Relaxed structures: Fm-3m BaO(100) on P42/mnm SnO2(100)

6 cells of BaO(100) on 6 of SnO2(100), with [011] along [01-2]; the film is strained by +3.2% and −3.0% in the plane and +0.2% along its normal. The learned potential PET-MAD placed the film on the substrate, for up to three pairs of terminations. DFT then relaxed up to 6 Å on each side of the interface, with the rest of the substrate held and the rest of the film rigid, and the same atoms of each slab alone.

The interface (42 Ba, 138 O and 48 Sn atoms), relaxed in r2SCAN+rVV10:
228
Lattice="6.4097 4.7519 0 -6.4097 9.5039 0 0 0 51.84" pbc="T T F"
O -0.001 1.725 6.806
O -3.206 6.477 6.806
O -0.001 6.477 6.806
O 3.204 6.477 6.806
O -3.206 11.229 6.806
O -0.001 11.229 6.806
Sn 1.601 2.321 7.841
Sn -1.603 7.073 7.841
Sn 1.601 7.073 7.841
Sn 4.806 7.073 7.841
Sn -1.603 11.825 7.841
Sn 1.601 11.825 7.841
O 0 3.425 8.7
O 3.205 3.425 8.7
O -3.205 8.177 8.7
O 0 8.177 8.7
O 3.205 8.177 8.7
O 0 12.929 8.7
O -1.604 5.725 9.358
O 1.601 5.725 9.358
O 4.806 5.725 9.358
O -4.809 10.477 9.358
O -1.604 10.477 9.358
O 1.601 10.477 9.358
Sn -0.001 0.005 10.242
Sn -3.206 4.757 10.242
Sn -0.001 4.757 10.242
Sn 3.203 4.757 10.242
Sn -3.206 9.509 10.242
Sn -0.001 9.509 10.242
O -1.604 3.822 11.15
O 1.601 3.822 11.15
O 4.806 3.822 11.15
O -4.809 8.574 11.15
O -1.604 8.574 11.15
O 1.601 8.574 11.15
O 0 1.451 11.702
O -3.205 6.203 11.702
O 0 6.203 11.702
O 3.205 6.203 11.702
O -3.205 10.955 11.702
O 0 10.955 11.702
Sn -1.602 2.376 12.614
Sn 1.602 2.376 12.614
Sn -4.807 7.128 12.614
Sn -1.602 7.128 12.614
Sn 1.602 7.128 12.614
Sn -1.602 11.88 12.614
O 0 3.3 13.538
O 3.205 3.3 13.538
O -3.205 8.052 13.538
O 0 8.052 13.538
O 3.205 8.052 13.538
O 0 12.803 13.538
O -1.602 5.676 14.067
O 1.602 5.676 14.067
O 4.807 5.676 14.067
O -4.807 10.427 14.067
O -1.602 10.427 14.067
O 1.602 10.427 14.067
Sn 0 0 14.99
Sn -3.205 4.752 14.99
Sn 0 4.752 14.99
Sn 3.205 4.752 14.99
Sn -3.205 9.504 14.99
Sn 0 9.504 14.99
O -1.602 3.828 15.914
O 1.602 3.828 15.914
O 4.807 3.828 15.914
O -4.807 8.58 15.914
O -1.602 8.58 15.914
O 1.602 8.58 15.914
O 0 1.452 16.443
O -3.205 6.204 16.443
O 0 6.204 16.443
O 3.205 6.204 16.443
O -3.205 10.956 16.443
O 0 10.956 16.443
Sn -1.602 2.376 17.366
Sn 1.602 2.376 17.366
Sn -4.807 7.128 17.366
Sn -1.602 7.128 17.366
Sn 1.602 7.128 17.366
Sn -1.602 11.88 17.366
O 0 3.3 18.29
O 3.205 3.3 18.29
O -3.205 8.052 18.29
O 0 8.052 18.29
O 3.205 8.052 18.29
O 0 12.803 18.29
O -1.602 5.676 18.819
O 1.602 5.676 18.819
O 4.807 5.676 18.819
O -4.807 10.427 18.819
O -1.602 10.427 18.819
O 1.602 10.427 18.819
Sn 0 0 19.742
Sn -3.205 4.752 19.742
Sn 0 4.752 19.742
Sn 3.205 4.752 19.742
Sn -3.205 9.504 19.742
Sn 0 9.504 19.742
O -1.605 3.831 20.679
O 1.603 3.831 20.671
O 4.808 3.834 20.673
O -4.809 8.586 20.679
O -1.599 8.582 20.671
O 1.603 8.586 20.686
O -0.006 1.442 21.214
O -3.211 6.192 21.214
O 0.017 6.191 21.223
O 3.199 6.188 21.235
O -3.201 10.94 21.221
O 0.003 10.948 21.217
Sn 1.599 2.377 22.105
Sn -1.599 7.121 22.1
Sn 1.609 7.138 22.14
Sn 4.802 7.123 22.127
Sn -1.595 11.886 22.112
Sn 1.602 11.879 22.123
O -0.008 3.327 23.033
O 3.21 3.325 23.034
O -3.197 8.076 23.029
O -0.004 8.074 23.056
O 3.212 8.085 23.082
O 0.004 12.835 23.059
O -1.596 5.78 23.635
O 1.608 5.806 23.718
O 4.811 5.78 23.686
O -1.582 10.547 23.662
O -4.815 10.551 23.654
O 1.591 10.55 23.696
Sn 0.002 4.695 24.503
Sn 3.201 4.674 24.526
Sn -3.2 4.75 24.538
Sn -0.006 9.428 24.543
Sn -3.199 9.487 24.463
Sn 0.016 14.206 24.543
O 1.587 3.986 25.555
O -4.756 8.91 25.622
O -1.641 8.904 25.629
O 1.61 8.875 25.639
O 4.813 4.148 25.656
O -1.592 4.275 25.694
Ba 1.343 2.636 28.218
Ba -3.022 8.817 28.231
Ba -0.901 5.657 28.322
Ba 2.321 8.039 28.272
Ba 0.193 11.23 28.314
Ba 4.546 4.923 28.376
O -3.545 5.997 28.545
O -1.348 2.764 28.619
O 1.816 5.254 28.59
O -0.324 8.299 28.616
O -5.729 9.067 28.637
O -2.533 11.447 28.56
O 1.294 2.534 31.147
Ba -1.381 2.909 31.134
Ba 1.812 5.294 31.136
O -0.88 5.643 31.12
Ba -3.549 6.067 31.115
Ba -0.342 8.437 31.121
Ba -5.643 9.266 31.131
O 0.199 11.199 31.08
Ba -2.47 11.604 31.113
O 4.482 4.855 31.174
O 2.344 8.054 31.161
O -3.002 8.818 31.177
Ba 1.275 2.493 33.922
O -1.395 2.889 33.922
Ba 4.48 4.869 33.922
O 1.809 5.265 33.922
Ba -0.861 5.661 33.922
O -3.532 6.057 33.922
Ba 2.344 8.037 33.922
O -0.327 8.433 33.922
Ba -2.998 8.829 33.922
O -5.668 9.225 33.922
Ba 0.207 11.205 33.922
O -2.464 11.601 33.922
O 1.275 2.493 36.685
Ba -1.395 2.889 36.685
O 4.48 4.869 36.685
Ba 1.809 5.265 36.685
O -0.861 5.661 36.685
Ba -3.532 6.057 36.685
O 2.344 8.037 36.685
Ba -0.327 8.433 36.685
O -2.998 8.829 36.685
Ba -5.668 9.225 36.685
O 0.207 11.205 36.685
Ba -2.464 11.601 36.685
Ba 1.275 2.493 39.448
O -1.395 2.889 39.448
Ba 4.48 4.869 39.448
O 1.809 5.265 39.448
Ba -0.861 5.661 39.448
O -3.532 6.057 39.448
Ba 2.344 8.037 39.448
O -0.327 8.433 39.448
Ba -2.998 8.829 39.448
O -5.668 9.225 39.448
Ba 0.207 11.205 39.448
O -2.464 11.601 39.448
Ba -1.395 2.895 42.227
Ba 1.81 5.271 42.227
Ba -3.531 6.063 42.227
Ba -0.327 8.439 42.227
Ba -5.668 9.231 42.227
Ba -2.463 11.607 42.227
O 1.268 2.49 42.29
O 4.473 4.866 42.29
O -0.869 5.658 42.29
O 2.336 8.034 42.29
O -3.005 8.826 42.29
O 0.2 11.201 42.29
O -1.398 2.874 44.815
O 1.807 5.25 44.815
O -3.535 6.042 44.815
O -0.33 8.418 44.815
O -5.671 9.21 44.815
O -2.466 11.586 44.815
Ba 1.275 2.491 44.956
Ba 4.48 4.867 44.956
Ba -0.861 5.659 44.956
Ba 2.343 8.034 44.956
Ba -2.998 8.826 44.956
Ba 0.207 11.203 44.956

The strained slab of Fm-3m BaO(100) alone (42 Ba and 42 O atoms), relaxed in r2SCAN+rVV10:
84
Lattice="6.4097 4.7519 0 -6.4097 9.5039 0 0 0 30.24" pbc="T T F"
Ba 1.29 2.516 6.86
Ba 4.493 4.889 6.862
Ba -0.849 5.681 6.86
Ba 2.357 8.057 6.86
Ba -2.985 8.848 6.861
Ba 0.22 11.227 6.86
O -1.403 2.805 6.996
O 1.803 5.177 6.996
O -3.539 5.972 6.996
O -0.334 8.346 6.996
O -5.676 9.136 6.997
O -2.471 11.517 6.997
O 1.283 2.496 9.505
O 4.487 4.871 9.505
O -0.854 5.662 9.505
O 2.351 8.039 9.504
O -2.99 8.831 9.505
O 0.215 11.207 9.505
Ba -1.386 2.911 9.584
Ba 1.819 5.285 9.586
Ba -3.522 6.079 9.585
Ba -0.317 8.456 9.584
Ba -5.659 9.246 9.585
Ba -2.454 11.622 9.584
Ba 1.286 2.502 12.363
O -1.385 2.898 12.363
Ba 4.491 4.878 12.363
O 1.82 5.274 12.363
Ba -0.851 5.67 12.363
O -3.521 6.066 12.363
Ba 2.354 8.046 12.363
O -0.316 8.442 12.363
Ba -2.987 8.838 12.363
O -5.658 9.234 12.363
Ba 0.218 11.214 12.363
O -2.453 11.61 12.363
O 1.286 2.502 15.126
Ba -1.385 2.898 15.126
O 4.491 4.878 15.126
Ba 1.82 5.274 15.126
O -0.851 5.67 15.126
Ba -3.521 6.066 15.126
O 2.354 8.046 15.126
Ba -0.316 8.442 15.126
O -2.987 8.838 15.126
Ba -5.658 9.234 15.126
O 0.218 11.214 15.126
Ba -2.453 11.61 15.126
Ba 1.286 2.502 17.889
O -1.385 2.898 17.889
Ba 4.491 4.878 17.889
O 1.82 5.274 17.889
Ba -0.851 5.67 17.889
O -3.521 6.066 17.889
Ba 2.354 8.046 17.889
O -0.316 8.442 17.889
Ba -2.987 8.838 17.889
O -5.658 9.234 17.889
Ba 0.218 11.214 17.889
O -2.453 11.61 17.889
O 1.279 2.498 20.731
Ba -1.384 2.903 20.668
O 4.483 4.874 20.731
Ba 1.821 5.279 20.668
O -0.858 5.666 20.731
Ba -3.521 6.071 20.668
O 2.347 8.042 20.731
Ba -0.316 8.447 20.668
O -2.994 8.834 20.731
Ba -5.657 9.239 20.668
O 0.21 11.21 20.731
Ba -2.452 11.615 20.668
O -1.387 2.883 23.256
O 1.817 5.259 23.256
O -3.524 6.051 23.256
O -0.319 8.427 23.256
O -5.661 9.219 23.256
O -2.456 11.595 23.256
Ba 1.286 2.499 23.397
Ba 4.49 4.875 23.397
Ba -0.851 5.667 23.397
Ba 2.354 8.043 23.397
Ba -2.987 8.835 23.397
Ba 0.217 11.211 23.397
